Relaxed point defects in ZnBe3Te4 (I-42m)

Each is one defect in a periodic cell, named by the atoms that it adds and removes. Nearby atoms may have rearranged, and its site needn't be the most stable one. Unless it was free, the lattice is the bulk crystal's, which may come from another functional.

One Te vacancy (Be24Te31Zn8), relaxed in r2SCAN+rVV10:
63
Lattice="-11.5061 0 0 0 -11.5061 0 17.2592 17.2592 11.4732" pbc="T T T"
Zn -5.816 -5.816 0.021
Be -2.815 -2.815 0.039
Zn -10.551 -10.551 0.181
Te -7.399 -7.399 1.448
Te -1.534 -7.229 1.449
Te -7.229 -1.534 1.449
Te -1.379 -1.379 1.395
Te -4.247 -4.247 1.466
Te 1.505 -4.234 1.475
Te -4.234 1.505 1.475
Be 2.865 -5.772 2.812
Be -0.06 -2.851 2.795
Be -2.851 -0.06 2.795
Be -5.772 2.865 2.812
Be -2.9 -5.726 2.867
Be -5.726 -2.9 2.867
Be 3.116 -0.287 3.089
Be -0.287 3.116 3.089
Te -1.363 -4.379 4.234
Te 4.376 -4.41 4.213
Te -4.379 -1.363 4.234
Te 1.34 -1.373 4.226
Te -1.373 1.34 4.226
Te 4.38 1.373 4.244
Te -4.41 4.376 4.213
Te 1.373 4.38 4.244
Be 0.017 0.017 5.749
Be 5.77 -0.004 5.75
Zn 8.608 2.879 5.731
Be -0.004 5.77 5.75
Be 5.752 5.752 5.721
Zn 2.879 8.608 5.731
Zn 8.621 8.621 5.732
Zn 2.871 2.871 5.775
Te 1.363 1.363 7.246
Te 7.113 1.387 7.249
Te 4.396 4.396 7.227
Te 10.144 4.374 7.211
Te 1.387 7.113 7.249
Te 7.111 7.111 7.212
Te 4.374 10.144 7.211
Te 10.144 10.144 7.212
Be 11.507 2.882 8.62
Be 8.621 5.708 8.594
Be 5.708 8.621 8.594
Be 11.505 8.634 8.604
Be 2.882 11.507 8.62
Be 8.634 11.505 8.604
Be 5.774 2.943 8.662
Be 2.943 5.774 8.662
Te 13.038 4.245 9.984
Te 9.969 7.252 9.954
Te 7.252 9.969 9.954
Te 13.015 9.987 9.99
Te 4.245 13.038 9.984
Te 9.987 13.015 9.99
Te 7.231 4.359 10.07
Te 4.359 7.231 10.07
Zn 11.521 5.782 11.431
Be 14.402 8.591 11.432
Zn 5.782 11.521 11.431
Be 8.591 14.402 11.432
Be 8.406 8.406 11.459
